Relaxed structures: P21/c Co2Al9(001) on Pm-3m LaPd3(100)

1 cell of Co2Al9(001) on 2 of LaPd3(100), with [010] along [011]; the film is strained by −3.4% and −4.8% in the plane and +2.8% along its normal. The learned potential PET-MAD placed the film on the substrate, for up to three pairs of terminations. DFT then relaxed up to 6 Å on each side of the interface, with the rest of the substrate held and the rest of the film rigid, and the same atoms of each slab alone.

The interface (27 Al, 6 Co, 6 La and 18 Pd atoms), relaxed in r2SCAN+rVV10:
57
Lattice="4.1837 4.1837 0 -4.1837 4.1837 0 0 0 38.4" pbc="T T F"
La 0 0.001 7.24
La 0 4.184 7.24
Pd -2.092 6.271 7.623
Pd 2.091 6.271 7.623
Pd 0.001 2.091 9.445
Pd -2.092 4.181 9.444
Pd 2.091 4.181 9.444
Pd 0.001 6.275 9.445
Pd 2.089 2.091 11.559
La -0.005 4.182 11.575
La 4.179 4.182 11.575
Pd 2.089 6.274 11.559
Pd -0.003 2.091 13.665
Pd -2.095 4.182 13.665
Pd 2.089 4.183 13.665
Pd -0.003 6.275 13.663
La -0.005 4.189 15.715
La 0 8.361 15.716
Pd -2.089 2.089 15.768
Pd 2.084 2.093 15.769
Pd -0.002 2.095 17.942
Pd -2.087 4.181 17.895
Pd 2.089 4.186 17.889
Pd 0.008 6.274 17.993
Al -2.087 2.147 19.432
Al -2.09 6.222 19.408
Al 0.072 4.19 19.485
Al 4.115 4.182 19.462
Co 0.003 2.082 20.702
Co 0.007 6.297 20.833
Al 1.903 2.77 21.961
Al -0.69 3.954 22.018
Al -3.473 4.388 21.987
Al 2.32 5.551 22.006
Al 0.033 6.28 23.072
Co 0.036 2.059 23.425
Al 0.794 4.074 24.381
Al -2.147 5.489 24.397
Al -1.968 2.735 24.547
Al 3.534 4.245 24.564
Co 0.007 6.219 25.292
Al 0.002 1.975 26.344
Al 2.51 2.74 26.714
Al -0.878 4.458 26.655
Al 1.7 5.228 26.701
Al -3.364 3.551 27.103
Co 0.811 3.491 28.054
Al -1.301 2.719 28.773
Al -2.711 5.533 28.795
Al 0.019 5.566 28.931
Al 2.896 4.216 28.969
Co -3.372 3.453 29.751
Al 0.802 3.427 30.484
Al -1.597 4.347 31.032
Al 1.719 5.88 31.063
Al 0.004 1.021 31.169
Al -0.918 6.816 31.2

The strained slab of P21/c Co2Al9(001) alone (27 Al and 6 Co atoms), relaxed in r2SCAN+rVV10:
33
Lattice="4.1837 4.1837 0 -4.1837 4.1837 0 0 0 25.6" pbc="T T F"
Al -2.095 2.732 7.077
Al 0.65 4.201 7.075
Al 3.493 4.162 7.066
Al -2.056 5.584 7.06
Co 0.01 2.071 8.001
Co 0.005 6.29 8.106
Al 1.889 2.831 9.293
Al -0.753 3.934 9.337
Al -3.402 4.39 9.298
Al 2.343 5.477 9.348
Al 0.034 6.271 10.355
Co 0.04 2.05 10.73
Al 0.783 4.069 11.683
Al -2.132 5.486 11.695
Al -1.968 2.73 11.85
Al 3.554 4.229 11.862
Co 0.02 6.209 12.588
Al 0.015 1.965 13.64
Al 2.523 2.73 14.01
Al -0.866 4.448 13.95
Al 1.713 5.217 13.997
Al -3.351 3.541 14.399
Co 0.824 3.48 15.35
Al -1.288 2.709 16.069
Al -2.697 5.523 16.091
Al 0.032 5.555 16.227
Al 2.909 4.206 16.265
Co -3.359 3.443 17.047
Al 0.815 3.417 17.78
Al -1.584 4.337 18.328
Al 1.732 5.87 18.358
Al 0.017 1.011 18.465
Al -0.905 6.806 18.496

The interface (27 Al, 6 Co, 6 La and 18 Pd atoms), relaxed in r2SCAN+rVV10:
57
Lattice="4.1837 4.1837 0 -4.1837 4.1837 0 0 0 38.4" pbc="T T F"
La 0 0.001 7.292
La 0 4.184 7.292
Pd -2.092 6.271 7.675
Pd 2.091 6.271 7.675
Pd 0.001 2.091 9.497
Pd -2.092 4.181 9.496
Pd 2.091 4.181 9.496
Pd 0.001 6.275 9.497
Pd 2.089 2.091 11.611
La -0.005 4.182 11.626
La 4.179 4.182 11.626
Pd 2.089 6.274 11.611
Pd -0.004 2.101 13.701
Pd -2.083 4.18 13.697
Pd 2.061 4.153 13.694
Pd -0.018 6.245 13.695
Pd -2.076 6.231 15.645
Pd 2.048 6.268 15.583
La 4.113 4.204 15.782
La 0.016 4.158 15.968
Pd -2.207 3.582 17.917
Pd 0.778 1.981 18.062
Pd -0.628 6.454 18.142
Pd 2.145 5.088 18.178
Al -0.006 0.086 19.511
Al -0.89 2.609 19.785
Al -1.696 5.041 19.833
Al 1.733 3.389 19.874
Al 0.759 5.893 20.243
Co 0.767 1.707 21.257
Al -2.742 3.752 21.883
Al 2.861 5.086 21.891
Al 0.014 3.82 22.045
Al -1.321 6.563 22.113
Co 0.804 5.884 22.779
Al 0.861 1.714 23.786
Al -1.645 2.577 24.155
Al 1.799 4.208 24.202
Al 0.08 7.57 24.19
Al -0.695 5.07 24.526
Co -0.632 0.899 25.597
Al 0.183 2.994 26.185
Al -2.667 4.387 26.187
Al 2.902 3.016 26.509
Al 1.496 5.851 26.476
Co -0.6 5.049 27.069
Al -0.605 0.82 28.102
Al -1.442 3.291 28.414
Al 1.11 4.061 28.51
Al -2.259 5.745 28.543
Al 0.239 6.597 28.841
Co 0.215 2.306 29.863
Al -3.597 4.402 30.75
Al 2.309 5.963 30.707
Al -0.368 4.281 30.916
Al 2.174 2.786 31.006
Co 0.162 6.437 31.183

The strained slab of P21/c Co2Al9(001) alone (27 Al and 6 Co atoms), relaxed in r2SCAN+rVV10:
33
Lattice="4.1837 4.1837 0 -4.1837 4.1837 0 0 0 25.6" pbc="T T F"
Al 4.107 4.141 6.987
Al -1.012 2.591 7.103
Al -1.668 5.024 7.082
Al 1.674 3.479 7.174
Al 0.73 5.878 7.735
Co 0.757 1.701 8.428
Al -2.696 3.776 9.256
Al 2.86 5.098 9.267
Al 0.002 3.767 9.411
Al -1.35 6.574 9.419
Co 0.776 5.867 10.163
Al 0.836 1.692 11.111
Al -1.667 2.554 11.527
Al 0.057 7.564 11.529
Al 1.772 4.182 11.555
Al -0.724 5.063 11.885
Co -0.652 0.875 12.958
Al 0.163 2.97 13.546
Al -2.688 4.363 13.548
Al 1.475 5.827 13.836
Al 2.881 2.992 13.869
Co -0.621 5.025 14.43
Al -0.625 0.796 15.462
Al -1.463 3.267 15.775
Al 1.089 4.037 15.871
Al -2.28 5.721 15.904
Al 0.219 6.574 16.202
Co 0.194 2.282 17.224
Al -3.618 4.378 18.11
Al 2.288 5.939 18.068
Al -0.388 4.257 18.276
Al 2.153 2.763 18.367
Co 0.141 6.413 18.543
